Relaxed structures from a DFT study of interstitial H near the interface of Si3N4 on the polar faces of GaN

They can include metastable forms and reference structures, such as a clean host or a free molecule. Learned potentials proposed many of the starting structures, and made any amorphous part.

A periodic cell (Ga75H22N146Si50, charge -1), relaxed in r2SCAN:
293
Lattice="11.4786 0 0 -0.4415 11.4701 0 -0.2932 -0.2245 23.9293" pbc="T T T"
H 7.19 10.308 0.013
N 10.161 1.226 0.426
N 0.034 6.631 0.535
N 9.18 4.407 0.672
N 1.69 0.428 0.814
N 6.989 1.964 0.771
N 3.842 2.712 0.832
N 0.765 3.566 0.824
N 6.127 4.981 0.754
N 3.057 5.788 0.839
N 2.166 8.86 0.839
N 10.546 9.63 0.773
N 4.301 11.093 0.783
N 8.306 7.366 0.913
N 5.262 8.083 0.891
N 7.404 10.406 0.995
Ga 8.731 2.498 1.245
Ga 0.408 1.674 1.348
Ga 9.227 10.959 1.292
Ga 5.698 3.169 1.412
Ga 2.593 4.095 1.448
Ga 10.951 4.875 1.408
Ga 7.841 5.571 1.442
Ga 4.748 6.266 1.413
Ga 1.782 7.031 1.373
Ga 10.138 7.838 1.354
Ga 0.842 10.19 1.397
Ga 6.529 0.283 1.459
Ga 3.365 0.903 1.463
Ga 3.915 9.342 1.501
Ga 6.997 8.617 1.558
N 8.798 2.504 3.241
N 0.357 1.742 3.309
N 10.969 4.832 3.315
N 10.11 7.838 3.31
N 9.214 10.915 3.26
N 6.533 0.207 3.406
N 3.466 0.952 3.408
N 5.666 3.259 3.367
N 2.594 4.011 3.377
N 7.863 5.563 3.351
N 4.813 6.322 3.377
N 1.687 7.09 3.354
N 3.906 9.37 3.417
N 0.813 10.134 3.366
N 6.998 8.615 3.457
Ga 1.668 0.466 4.02
Ga 10.088 1.218 3.954
Ga 7.032 2.004 3.989
Ga 3.909 2.739 4.029
Ga 0.822 3.514 3.966
Ga 9.203 4.277 3.953
Ga 6.103 5.034 4.017
Ga 3.024 5.81 3.987
Ga -0.056 6.584 4.038
Ga 8.35 7.336 4.015
Ga 2.114 8.866 4.031
Ga 10.529 9.642 3.976
Ga 7.455 10.429 4.005
Ga 5.227 8.087 4.06
Ga 4.341 11.167 4.066
N 10.071 1.136 5.87
N 0.895 3.536 5.879
N 9.166 4.324 5.866
N 3.03 5.823 5.946
N 10.532 9.621 5.934
N 1.656 0.49 5.985
N 7.053 2.001 5.951
N 3.929 2.744 5.978
N 6.103 5.042 5.958
N -0.074 6.54 5.979
N 8.336 7.358 5.954
N 5.221 8.102 5.992
N 2.12 8.881 5.977
N 7.438 10.406 5.955
N 4.339 11.172 6.007
Ga 7.876 5.563 6.547
Ga 6.569 0.23 6.598
Ga 3.424 0.977 6.625
Ga 8.884 2.517 6.618
Ga 5.703 3.239 6.593
Ga 2.601 4.031 6.583
Ga 10.96 4.67 6.622
Ga 4.782 6.307 6.601
Ga 1.693 7.078 6.594
Ga 10.112 7.851 6.599
Ga 6.998 8.628 6.576
Ga 3.888 9.379 6.611
Ga 0.8 10.175 6.623
Ga 9.211 10.887 6.589
Ga 0.285 1.821 6.655
H 10.54 2.981 7.275
N 7.885 5.564 8.495
N 1.725 7.095 8.54
N 6.999 8.627 8.523
N 6.545 0.189 8.565
N 3.454 0.966 8.587
N 8.71 2.484 8.598
N 5.658 3.24 8.55
N 2.573 4.021 8.553
N 11.005 4.838 8.599
N 4.79 6.291 8.55
N 10.109 7.916 8.555
N 3.895 9.357 8.554
N 0.824 10.147 8.603
N 9.217 10.918 8.562
N 0.426 1.696 8.667
Ga 9.214 4.292 9.128
Ga 8.34 7.352 9.116
Ga 5.237 8.084 9.138
Ga 10.09 1.242 9.198
Ga 6.971 1.974 9.206
Ga 3.89 2.756 9.212
Ga 0.824 3.513 9.243
Ga 6.135 5.017 9.151
Ga 3.011 5.799 9.194
Ga -0.048 6.624 9.152
Ga 2.138 8.859 9.221
Ga 7.45 10.402 9.179
Ga 4.323 11.141 9.171
Ga 1.724 0.433 9.309
Ga 10.546 9.69 9.275
N 8.348 7.379 11.037
N 10.064 1.243 11.149
N 9.195 4.344 11.062
N 6.144 4.989 11.107
N 3.006 5.803 11.146
N -0.055 6.652 11.077
N 5.248 8.049 11.079
N 4.28 11.093 11.116
N 6.981 1.956 11.181
N 3.894 2.762 11.179
N 2.15 8.834 11.186
N 7.435 10.392 11.154
N 1.737 0.427 11.311
N 0.828 3.532 11.255
N 10.559 9.749 11.322
Ga 10.96 4.876 11.644
Ga 6.482 0.147 11.717
Ga 8.769 2.565 11.694
Ga 7.873 5.625 11.713
Ga 4.798 6.252 11.7
Ga 10.093 7.907 11.734
Ga 7.002 8.588 11.7
Ga 3.934 9.283 11.749
Ga 5.668 3.225 11.779
Ga 1.68 7.053 11.821
Ga 3.51 0.97 11.86
Ga 0.352 1.716 11.858
Ga 2.598 4.056 11.924
Ga 9.13 11.002 11.864
Ga 0.932 10.102 12.017
H 0.197 1.529 13.399
N 6.095 -0.05 13.544
H 3.886 1.156 13.466
N 8.94 2.949 13.553
N 10.79 5.201 13.587
N 8.08 5.776 13.635
N 5.009 6.098 13.601
N 9.996 7.822 13.635
N 6.983 8.28 13.595
N 1.404 7.121 13.748
N 4.058 8.673 13.749
N 2.949 4.269 13.801
N 9.016 -0.011 13.939
N 5.575 3.138 13.862
H -0.016 4.535 13.997
N 1.572 9.807 13.969
H 6.547 3.374 14.095
Si 9.147 4.57 14.078
Si 8.4 7.417 14.148
H 4.267 9.613 14.123
Si 5.495 7.604 14.193
Si -0.219 6.834 14.263
H 0.438 2.656 14.444
Si 4.557 4.642 14.351
Si 5.547 1.299 14.533
Si 2.386 8.328 14.485
H 9.315 10.961 14.482
Si 6.949 11.165 14.618
Si 8.815 1.708 14.706
N 0.546 3.388 15.153
N 7.227 1.364 15.257
Si 2.17 3.894 15.265
Si 0.892 10.588 15.256
N 1.512 0.796 15.504
N 9.199 4.325 15.748
N 10.667 10.632 15.68
N 3.36 2.723 15.847
N 4.639 0.432 15.9
N 10.081 1.827 15.909
N 5.692 7.638 15.907
N 8.467 7.853 15.858
N 6.586 10.164 15.931
N -0.388 6.783 16.016
N 4.707 4.819 16.085
Si 10.605 3.45 16.169
N 2.802 8.031 16.176
Si -0.114 0.796 16.275
Si 3.012 1.161 16.279
H 9.048 5.118 16.357
N 1.951 5.242 16.398
Si 7.036 8.579 16.442
Si 9.805 7.579 16.897
Si 4.374 7.915 16.903
N 1.288 10.023 16.902
Si 5.265 10.852 16.915
H 6.406 2.033 17.043
Si 4.535 3.326 16.973
Si 3.448 5.38 17.2
Si 0.498 5.742 17.151
Si -0.365 10.192 17.301
N 4.248 9.563 17.536
N 11.068 4.199 17.61
Si 2.51 9.157 17.604
N 5.69 2.341 17.709
H 6.81 6.037 17.834
N 2.586 1.338 17.927
N 10.303 8.908 17.942
N -0.15 0.31 18.002
N 9.396 6.428 18.088
N 4.065 6.683 18.101
N 6.853 0.109 18.171
N 3.496 3.987 18.194
N 7.085 8.755 18.155
H 2.04 0.599 18.342
H 8.741 2.128 18.643
N 0.605 6.736 18.587
Si 7.925 5.982 18.792
Si 2.669 2.718 18.932
Si 7.37 10.349 18.88
Si 10.058 3.876 19.047
Si 5.912 1.263 19.145
N 9.637 2.195 19.119
N 8.352 4.415 19.329
N 2.107 8.838 19.338
Si 10.359 0.676 19.419
Si 10.566 6.501 19.371
N 8.977 10.662 19.503
Si 10.109 9.287 19.645
Si 6.501 8.115 19.721
Si 4.277 6.265 19.823
N 4.975 -0.076 19.948
Si 1.605 7.256 19.942
N 1.294 3.016 19.958
N 3.81 2.288 20.117
N 10.925 4.965 20.071
N 5.427 4.89 20.159
N 7.498 6.849 20.246
N 2.565 5.848 20.269
N 9.899 7.761 20.316
N 4.894 7.912 20.273
N 6.638 9.744 20.318
N 6.397 2.464 20.36
Si 7.114 4.027 20.432
N 2.141 0.308 20.506
Si 1.121 4.642 20.609
N -0.029 9.88 20.599
Si 1.718 10.053 20.586
Si 4.893 3.357 20.75
Si 3.775 0.729 20.794
Si 4.779 9.729 20.805
N 10.988 0.927 21.13
Si 1.129 1.588 21.051
H -0.388 10.696 21.112
Si 8.695 7.362 21.47
H 0.166 8.224 21.519
N 0.705 7.359 21.558
N 3.137 9.868 21.677
Si 7.26 10.088 21.918
N 8.36 0.279 22.139
N 7.362 4.295 22.166
N 0.773 4.823 22.315
N 8.205 8.738 22.313
N 4.514 3.63 22.405
N 9.548 6.019 22.355
N 5.528 10.14 22.403
H 7.564 0.813 22.511
N 4.079 0.931 22.468
Si 9.802 1.252 22.5
N 1.677 2.295 22.529
N 10.121 3.028 22.508
H 5.493 6.112 22.551
Si -0.161 6.232 22.651
Si 8.968 4.389 22.831
Si 5.783 4.716 22.939
Si 3.43 2.397 23.045
Si 0.381 3.346 23.037
Si 4.05 10.823 22.966
H 1.929 8.635 23.746
H 10.201 9.382 23.681
H 7.963 7.312 23.834
H 5.003 7.916 23.801

A periodic cell (Ga75H22N146Si50, charge -1), relaxed in r2SCAN:
293
Lattice="11.4786 0 0 -0.4415 11.4701 0 -0.2932 -0.2245 23.9293" pbc="T T T"
N 10.155 1.234 0.415
N 0.035 6.638 0.545
N 9.186 4.403 0.689
N 10.533 9.634 0.739
N 1.683 0.432 0.781
N 6.998 1.963 0.803
N 3.837 2.707 0.848
N 0.766 3.588 0.818
N 6.138 4.975 0.776
N 2.189 8.838 0.783
N 4.291 11.093 0.785
N 3.066 5.771 0.854
N 8.316 7.354 0.939
N 5.268 8.069 0.895
N 7.373 10.39 0.961
Ga 0.407 1.685 1.326
Ga 8.745 2.489 1.282
Ga 0.853 10.171 1.325
Ga 9.198 10.958 1.256
Ga 5.694 3.163 1.425
Ga 10.953 4.882 1.425
Ga 4.754 6.257 1.424
Ga 1.793 7.027 1.363
Ga 10.144 7.862 1.38
Ga 6.52 0.274 1.461
Ga 3.342 0.893 1.48
Ga 2.585 4.086 1.47
Ga 7.855 5.56 1.475
Ga 3.918 9.333 1.49
Ga 7.001 8.609 1.564
N 9.134 10.923 3.2
N 0.37 1.825 3.254
N 8.819 2.483 3.289
N 10.964 4.86 3.342
N 1.705 7.069 3.348
N 10.118 7.89 3.331
N 0.878 10.062 3.262
N 6.507 0.2 3.408
N 3.424 0.934 3.423
N 5.654 3.25 3.381
N 2.586 4.009 3.41
N 7.884 5.548 3.392
N 4.821 6.31 3.391
N 3.928 9.355 3.409
N 7.001 8.6 3.465
Ga 1.559 0.413 4.015
Ga 10.175 1.154 4.005
Ga 7.031 1.99 3.965
Ga 3.889 2.712 4.03
Ga 0.806 3.531 3.978
Ga 9.221 4.25 3.985
Ga 6.109 5.023 4.023
Ga 3.033 5.801 3.989
Ga -0.055 6.631 4.016
Ga 8.375 7.347 4.019
Ga 2.136 8.847 3.997
Ga 10.566 9.779 3.995
Ga 7.44 10.426 3.984
Ga 5.237 8.078 4.059
Ga 4.314 11.162 4.056
H 10.968 11.421 4.634
N 7.003 1.992 5.941
N 0.811 3.504 5.948
N 9.214 4.282 5.942
N 7.465 10.416 5.949
N 1.734 0.466 6.02
N 10.065 1.255 6.005
N 3.907 2.747 5.986
N 6.116 5.034 5.968
N 3.025 5.805 5.957
N -0.061 6.572 5.969
N 8.341 7.34 5.965
N 5.23 8.096 5.997
N 2.131 8.876 5.961
N 10.525 9.6 5.988
N 4.354 11.159 6.006
Ga 6.571 0.207 6.591
Ga 3.468 0.97 6.639
Ga 0.381 1.719 6.622
Ga 8.753 2.506 6.601
Ga 5.673 3.246 6.592
Ga 2.574 4.019 6.596
Ga 10.984 4.78 6.586
Ga 7.885 5.556 6.563
Ga 4.786 6.301 6.6
Ga 1.712 7.09 6.589
Ga 10.103 7.856 6.616
Ga 7.012 8.63 6.57
Ga 3.893 9.373 6.606
Ga 0.806 10.156 6.62
Ga 9.234 10.913 6.605
N 10.995 4.789 8.549
N 7.88 5.568 8.507
N 1.719 7.091 8.539
N 7 8.63 8.522
N 6.553 0.196 8.564
N 3.46 0.973 8.603
N 0.393 1.73 8.611
N 8.753 2.507 8.562
N 5.668 3.241 8.551
N 2.578 4.02 8.564
N 4.791 6.291 8.552
N 10.109 7.893 8.573
N 3.894 9.359 8.554
N 0.823 10.149 8.607
N 9.217 10.91 8.581
Ga 9.206 4.307 9.133
Ga -0.05 6.597 9.143
Ga 8.333 7.355 9.125
Ga 5.237 8.086 9.136
Ga 10.087 1.231 9.192
Ga 6.992 1.981 9.193
Ga 3.901 2.757 9.222
Ga 0.834 3.514 9.243
Ga 6.131 5.02 9.157
Ga 3.014 5.802 9.196
Ga 2.136 8.861 9.223
Ga 7.449 10.4 9.185
Ga 4.326 11.142 9.178
Ga 1.713 0.446 9.283
Ga 10.549 9.677 9.278
N 8.344 7.38 11.044
N 10.066 1.247 11.141
N 9.2 4.346 11.062
N 6.144 4.989 11.113
N 3.007 5.805 11.147
N -0.055 6.636 11.066
N 5.248 8.05 11.078
N 4.282 11.094 11.119
N 6.992 1.962 11.167
N 3.898 2.764 11.183
N 0.83 3.531 11.248
N 2.149 8.834 11.186
N 7.433 10.396 11.16
N 1.725 0.433 11.281
N 10.558 9.745 11.324
Ga 6.481 0.155 11.717
Ga 8.776 2.567 11.698
Ga 10.963 4.87 11.657
Ga 7.872 5.627 11.719
Ga 4.799 6.255 11.703
Ga 10.094 7.901 11.731
Ga 6.999 8.591 11.705
Ga 5.672 3.224 11.779
Ga 1.678 7.053 11.819
Ga 3.934 9.284 11.75
Ga 3.5 0.969 11.861
Ga 0.352 1.715 11.857
Ga 2.603 4.057 11.926
Ga 9.131 11.002 11.862
Ga 0.931 10.107 12.008
H 0.203 1.528 13.396
N 6.1 -0.021 13.548
H 3.821 1.138 13.453
N 8.944 2.954 13.554
N 10.792 5.203 13.592
N 8.08 5.779 13.639
N 5.011 6.104 13.603
N 9.997 7.822 13.633
N 6.982 8.284 13.597
N 1.402 7.128 13.745
N 4.059 8.68 13.748
N 2.948 4.277 13.803
N 9.021 -0.004 13.939
N 5.577 3.139 13.867
H -0.016 4.538 14.009
N 1.57 9.816 13.965
H 6.548 3.382 14.096
Si 9.148 4.575 14.084
H 4.265 9.619 14.125
Si 8.4 7.422 14.151
Si 5.495 7.611 14.196
Si -0.219 6.839 14.267
Si 4.555 4.649 14.355
H 0.443 2.66 14.451
Si 2.384 8.336 14.484
H 9.32 10.968 14.484
Si 5.574 1.318 14.558
Si 6.955 11.174 14.621
Si 8.826 1.714 14.711
N 0.548 3.397 15.155
N 7.242 1.373 15.271
Si 2.172 3.904 15.269
Si 0.893 10.596 15.255
N 1.516 0.804 15.506
N 10.668 10.641 15.68
N 3.363 2.734 15.848
N 9.2 4.329 15.752
N 4.647 0.449 15.904
N 10.089 1.835 15.91
N 5.692 7.647 15.909
N 8.468 7.861 15.859
N 6.587 10.173 15.931
N -0.389 6.79 16.018
N 4.707 4.83 16.087
Si 10.609 3.457 16.175
N 2.803 8.04 16.174
Si -0.109 0.803 16.281
Si 3.015 1.173 16.281
H 9.046 5.121 16.362
N 1.95 5.253 16.399
Si 7.037 8.587 16.445
Si 9.803 7.585 16.901
Si 4.374 7.925 16.904
N 1.288 10.029 16.899
Si 5.268 10.863 16.921
Si 4.535 3.338 16.979
H 6.414 2.051 17.057
Si 3.447 5.391 17.203
Si 0.498 5.751 17.155
Si -0.364 10.198 17.303
N 4.247 9.574 17.534
N 11.07 4.208 17.613
Si 2.509 9.165 17.606
N 5.692 2.356 17.716
H 6.81 6.043 17.838
N 2.589 1.351 17.928
N 10.301 8.916 17.943
N -0.147 0.317 18.004
N 9.394 6.434 18.09
N 4.065 6.695 18.102
N 6.852 0.12 18.174
N 3.495 3.999 18.196
N 7.085 8.766 18.157
H 2.045 0.61 18.345
H 8.739 2.137 18.648
N 0.603 6.748 18.59
Si 7.924 5.989 18.798
Si 2.67 2.73 18.938
Si 7.369 10.36 18.885
N 9.639 2.204 19.115
Si 10.057 3.885 19.053
Si 5.91 1.275 19.153
N 8.351 4.424 19.337
N 2.104 8.85 19.337
Si 10.361 0.686 19.423
Si 10.564 6.512 19.375
N 8.977 10.672 19.502
Si 10.107 9.296 19.648
Si 6.501 8.125 19.726
Si 4.277 6.275 19.829
N 4.972 -0.065 19.949
Si 1.602 7.269 19.946
N 1.294 3.029 19.959
N 3.813 2.3 20.12
N 10.925 4.976 20.072
N 5.425 4.899 20.168
N 7.497 6.859 20.249
N 2.564 5.861 20.269
N 9.896 7.771 20.319
N 4.893 7.922 20.274
N 6.637 9.755 20.32
N 6.398 2.474 20.368
Si 7.115 4.037 20.445
N 2.14 0.321 20.507
Si 1.121 4.655 20.611
N -0.031 9.892 20.597
Si 1.715 10.066 20.586
Si 3.773 0.74 20.799
Si 4.894 3.367 20.764
Si 4.776 9.74 20.807
N 10.987 0.94 21.131
Si 1.127 1.601 21.056
H -0.39 10.706 21.114
Si 8.694 7.371 21.476
H 0.166 8.239 21.524
N 0.703 7.373 21.561
N 3.133 9.878 21.675
Si 7.259 10.101 21.922
N 8.356 0.294 22.133
N 7.364 4.3 22.178
N 0.775 4.841 22.313
N 8.202 8.749 22.312
N 4.519 3.632 22.421
N 9.546 6.029 22.363
N 5.521 10.151 22.401
H 7.563 0.823 22.516
N 4.076 0.939 22.472
Si 9.798 1.267 22.504
N 1.678 2.313 22.529
N 10.124 3.043 22.507
H 5.496 6.11 22.572
Si -0.163 6.245 22.661
Si 8.971 4.396 22.846
Si 0.383 3.366 23.037
Si 5.789 4.715 22.96
Si 4.041 10.829 22.97
Si 3.426 2.401 23.059
H 10.153 9.36 23.649
H 1.986 8.579 23.694
H 5.012 7.893 23.805
H 7.976 7.278 23.857
H 6.8 10.044 23.927

A periodic cell (Ga75H22N146Si50, charge -1), relaxed in r2SCAN:
293
Lattice="11.4786 0 0 -0.4415 11.4701 0 -0.2932 -0.2245 23.9293" pbc="T T T"
H 7.247 10.293 0.018
N 10.14 1.226 0.415
N 0.035 6.629 0.545
N 9.184 4.401 0.688
N 1.682 0.433 0.785
N 6.975 1.968 0.796
N 3.829 2.72 0.823
N 0.762 3.57 0.815
N 6.13 4.974 0.772
N 3.064 5.813 0.803
N 2.162 8.875 0.846
N 10.547 9.638 0.802
N 4.309 11.079 0.762
N 8.31 7.351 0.936
N 5.272 8.083 0.894
N 7.417 10.402 1.006
Ga 0.391 1.672 1.325
Ga 8.721 2.497 1.258
Ga 9.232 10.97 1.321
Ga 3.368 0.892 1.426
Ga 5.669 3.164 1.439
Ga 2.587 4.122 1.429
Ga 10.959 4.859 1.443
Ga 4.75 6.268 1.412
Ga 1.789 7.043 1.366
Ga 10.143 7.84 1.363
Ga 0.846 10.211 1.427
Ga 6.526 0.271 1.451
Ga 7.846 5.554 1.472
Ga 3.919 9.339 1.497
Ga 7.004 8.613 1.565
N 0.266 1.723 3.249
N 3.537 0.892 3.332
N 8.761 2.508 3.273
N 2.586 4.092 3.339
N 10.115 7.848 3.322
N 9.211 10.921 3.299
N 6.551 0.187 3.403
N 5.61 3.248 3.39
N 10.986 4.811 3.357
N 7.873 5.542 3.39
N 4.824 6.322 3.38
N 1.69 7.117 3.351
N 3.918 9.347 3.415
N 0.826 10.179 3.39
N 7.008 8.606 3.468
Ga 1.71 0.581 4.034
Ga 10.063 1.233 3.971
Ga 6.981 2 3.965
Ga 0.891 3.417 4.027
Ga 9.227 4.261 3.984
Ga 6.088 5.01 4.02
Ga 3.026 5.835 3.974
Ga -0.044 6.583 4.016
Ga 8.358 7.329 4.018
Ga 2.113 8.893 4.024
Ga 10.551 9.661 3.981
Ga 7.462 10.419 4.011
Ga 4.36 11.142 4.042
Ga 3.783 2.704 4.05
Ga 5.235 8.077 4.059
H 2.1 2.203 4.663
N 10.097 1.224 5.95
N 7.012 1.984 5.941
N 9.205 4.277 5.942
N 3.02 5.799 5.948
N 10.522 9.641 5.946
N 1.674 0.402 6.037
N 3.935 2.749 6.025
N 0.773 3.54 6.009
N 6.114 5.035 5.967
N -0.072 6.589 5.97
N 8.34 7.343 5.963
N 5.226 8.093 5.997
N 2.13 8.863 5.979
N 7.454 10.412 5.967
N 4.34 11.158 5.997
Ga 6.555 0.208 6.595
Ga 3.436 0.967 6.625
Ga 0.391 1.731 6.626
Ga 8.769 2.49 6.582
Ga 5.686 3.246 6.603
Ga 2.57 4.01 6.6
Ga 10.961 4.803 6.606
Ga 7.878 5.552 6.561
Ga 4.778 6.295 6.598
Ga 1.711 7.076 6.592
Ga 10.098 7.878 6.6
Ga 7.002 8.623 6.576
Ga 3.89 9.371 6.608
Ga 0.802 10.122 6.645
Ga 9.219 10.915 6.606
N 8.761 2.495 8.544
N 7.876 5.566 8.506
N 1.715 7.084 8.542
N 6.995 8.625 8.525
N 6.546 0.192 8.565
N 3.447 0.964 8.593
N 0.387 1.726 8.615
N 5.675 3.238 8.563
N 2.576 4.018 8.571
N 10.981 4.798 8.567
N 4.785 6.287 8.552
N 10.104 7.904 8.558
N 3.89 9.355 8.556
N 0.813 10.133 8.625
N 9.214 10.909 8.575
Ga 9.198 4.3 9.133
Ga -0.057 6.604 9.144
Ga 8.332 7.352 9.121
Ga 5.232 8.081 9.138
Ga 10.087 1.227 9.198
Ga 6.996 1.976 9.19
Ga 3.899 2.75 9.213
Ga 0.828 3.516 9.239
Ga 6.127 5.019 9.159
Ga 3.01 5.796 9.199
Ga 2.135 8.851 9.23
Ga 7.443 10.396 9.183
Ga 4.317 11.139 9.175
Ga 1.706 0.438 9.284
Ga 10.54 9.676 9.29
N 8.344 7.375 11.041
N 10.062 1.241 11.143
N 9.193 4.338 11.061
N 6.141 4.987 11.114
N 3.003 5.801 11.149
N -0.061 6.637 11.067
N 5.245 8.046 11.079
N 4.277 11.09 11.117
N 6.993 1.956 11.164
N 3.896 2.757 11.178
N 0.825 3.527 11.247
N 2.147 8.828 11.19
N 7.431 10.39 11.157
N 1.721 0.429 11.283
N 10.552 9.742 11.329
Ga 6.478 0.15 11.712
Ga 8.772 2.562 11.701
Ga 10.957 4.867 11.651
Ga 7.869 5.622 11.718
Ga 4.795 6.251 11.704
Ga 10.09 7.897 11.736
Ga 6.997 8.585 11.702
Ga 5.669 3.218 11.773
Ga 1.675 7.048 11.821
Ga 3.933 9.28 11.752
Ga 3.497 0.966 11.859
Ga 0.349 1.712 11.857
Ga 2.6 4.051 11.921
Ga 9.125 10.998 11.869
Ga 0.928 10.102 12.01
H 0.197 1.522 13.395
N 6.098 -0.029 13.543
H 3.826 1.134 13.453
N 8.941 2.946 13.555
N 10.789 5.196 13.588
N 8.078 5.772 13.637
N 5.008 6.097 13.602
N 9.995 7.816 13.634
N 6.981 8.276 13.594
N 1.4 7.119 13.745
N 4.057 8.673 13.747
N 2.946 4.268 13.799
N 9.019 -0.013 13.937
N 5.575 3.131 13.862
H -0.018 4.531 14.003
N 1.568 9.808 13.963
H 6.546 3.374 14.091
Si 9.146 4.568 14.083
Si 8.398 7.414 14.15
H 4.263 9.611 14.127
Si 5.493 7.603 14.194
Si -0.221 6.831 14.267
H 0.44 2.652 14.447
Si 4.554 4.641 14.351
Si 2.382 8.329 14.483
H 9.318 10.96 14.483
Si 5.568 1.309 14.551
Si 6.952 11.165 14.617
Si 8.822 1.706 14.71
N 0.546 3.388 15.152
N 7.238 1.364 15.267
Si 2.17 3.895 15.265
Si 0.891 10.588 15.253
N 1.514 0.796 15.502
N 10.666 10.633 15.678
N 3.362 2.725 15.844
N 9.198 4.321 15.751
N 4.644 0.439 15.899
N 10.087 1.826 15.909
N 5.691 7.637 15.906
N 8.466 7.851 15.857
N 6.584 10.163 15.926
N -0.39 6.78 16.016
N 4.706 4.82 16.083
Si 10.607 3.449 16.172
N 2.801 8.031 16.171
Si -0.11 0.795 16.279
Si 3.013 1.163 16.277
H 9.045 5.112 16.362
N 1.949 5.244 16.396
Si 7.035 8.578 16.44
Si 9.802 7.576 16.899
Si 4.373 7.916 16.901
N 1.287 10.02 16.896
Si 5.266 10.853 16.916
H 6.413 2.042 17.049
Si 4.534 3.328 16.975
Si 3.445 5.382 17.199
Si 0.497 5.742 17.154
Si -0.366 10.19 17.3
N 4.246 9.565 17.53
N 11.069 4.199 17.611
Si 2.507 9.156 17.603
N 5.691 2.346 17.709
H 6.81 6.036 17.836
N 2.586 1.341 17.923
N 10.302 8.906 17.94
N -0.148 0.308 18.001
N 9.394 6.425 18.088
N 4.062 6.685 18.098
N 6.853 0.11 18.167
N 3.493 3.989 18.191
N 7.086 8.755 18.15
H 2.046 0.6 18.341
H 8.735 2.129 18.65
N 0.603 6.737 18.588
Si 7.924 5.98 18.796
Si 2.667 2.72 18.932
Si 7.37 10.35 18.876
Si 5.912 1.266 19.146
N 9.638 2.195 19.112
Si 10.057 3.875 19.05
N 8.352 4.415 19.334
N 2.103 8.838 19.333
Si 10.359 0.676 19.419
Si 10.564 6.502 19.374
N 8.977 10.662 19.497
Si 10.107 9.287 19.645
Si 6.502 8.114 19.719
Si 4.277 6.265 19.823
N 4.974 -0.073 19.94
Si 1.602 7.257 19.944
N 1.291 3.019 19.953
N 3.812 2.291 20.113
N 10.924 4.966 20.071
N 5.427 4.892 20.156
N 7.498 6.85 20.248
N 2.564 5.849 20.267
N 9.896 7.761 20.317
N 4.893 7.912 20.267
N 6.638 9.744 20.31
N 6.399 2.465 20.361
Si 7.116 4.028 20.441
N 2.139 0.311 20.499
Si 1.12 4.643 20.61
N -0.03 9.882 20.594
Si 1.716 10.056 20.581
Si 3.773 0.731 20.791
Si 4.894 3.36 20.75
Si 4.779 9.729 20.796
Si 1.125 1.589 21.049
N 10.983 0.927 21.128
H -0.39 10.696 21.11
Si 8.694 7.364 21.475
H 0.164 8.225 21.52
N 0.703 7.36 21.559
N 3.137 9.87 21.665
Si 7.256 10.09 21.911
N 8.35 0.283 22.12
N 7.363 4.292 22.176
N 0.77 4.825 22.313
N 8.203 8.743 22.312
N 4.518 3.63 22.405
N 9.546 6.021 22.363
N 5.528 10.139 22.39
H 7.55 0.819 22.479
N 4.078 0.931 22.463
Si 9.789 1.254 22.499
N 1.675 2.301 22.521
N 10.115 3.03 22.505
H 5.498 6.104 22.564
Si -0.161 6.233 22.66
Si 8.969 4.389 22.845
Si 3.428 2.4 23.041
Si 0.376 3.348 23.034
Si 5.786 4.708 22.956
Si 4.053 10.819 22.954
H 10.21 9.405 23.709
H 5.017 7.915 23.804
H 1.917 8.664 23.754
H 7.964 7.273 23.854
